Relaxed crystal structures

ScRhSiH (Pnma), relaxed in r2SCAN:
{"group": "Pnma", "cell": {"a": 6.392, "b": 4.005, "c": 7.642}, "sites": [["Sc", "4c", 0.0191, 0.25, 0.1843], ["Rh", "4c", 0.1648, 0.25, 0.5635], ["Si", "4c", 0.2859, 0.25, 0.8835], ["H", "4c", 0.44, 0.25, 0.5762]]}

CaMgSiH (Pnma), relaxed in r2SCAN:
{"group": "Pnma", "cell": {"a": 7.14, "b": 4.423, "c": 8.681}, "sites": [["Ca", "4c", 0.025, 0.25, 0.1811], ["Mg", "4c", 0.1612, 0.25, 0.5602], ["Si", "4c", 0.2649, 0.25, 0.8861], ["H", "4c", 0.5193, 0.25, 0.5824]]}

ScMgSi (Pnma), relaxed in PBE:
{"group": "Pnma", "cell": {"a": 6.779, "b": 4.074, "c": 8.314}, "sites": [["Sc", "4c", 0.0354, 0.25, 0.1713], ["Mg", "4c", 0.1445, 0.25, 0.5594], ["Si", "4c", 0.2482, 0.25, 0.8704]]}

YMgSi (Pnma), relaxed in PBE:
{"group": "Pnma", "cell": {"a": 7.125, "b": 4.23, "c": 8.585}, "sites": [["Y", "4c", 0.03, 0.25, 0.1747], ["Mg", "4c", 0.1432, 0.25, 0.5603], ["Si", "4c", 0.2607, 0.25, 0.8763]]}

Ba2SiH (Pmn21), relaxed in r2SCAN:
{"group": "Pmn2_1", "cell": {"a": 5.882, "b": 7.016, "c": 11.41}, "sites": [["Ba", "2a", 0, 0.0498, 0], ["Ba", "2a", 0, 0.2612, 0.4149], ["Ba", "2a", 0, 0.7044, 0.643], ["Ba", "2a", 0, 0.6743, 0.2543], ["Si", "2a", 0, 0.1714, 0.7169], ["Si", "2a", 0, 0.4499, 0.8804], ["H", "2a", 0, 0.2947, 0.1833], ["H", "2a", 0, 0.9083, 0.4498]]}

Sr2SiH (P21/m), relaxed in r2SCAN:
{"group": "P2_1/m", "cell": {"a": 7.819, "b": 5.064, "c": 10.408, "beta": 98.08}, "sites": [["Sr", "2e", 0.0334, 0.25, 0.1873], ["Sr", "2e", 0.536, 0.25, 0.3493], ["Sr", "2e", 0.1335, 0.25, 0.5704], ["Sr", "2e", 0.6504, 0.25, 0.9284], ["Si", "2e", 0.2266, 0.25, 0.8997], ["Si", "2e", 0.7341, 0.25, 0.6434], ["H", "2e", 0.3781, 0.25, 0.0201], ["H", "2e", 0.8877, 0.25, 0.3757]]}

LiZrSi (Pnma), relaxed in PBE:
{"group": "Pnma", "cell": {"a": 6.429, "b": 4.132, "c": 7.304}, "sites": [["Zr", "4c", 0.0058, 0.25, 0.2212], ["Li", "4c", 0.197, 0.25, 0.5802], ["Si", "4c", 0.2631, 0.25, 0.9114]]}
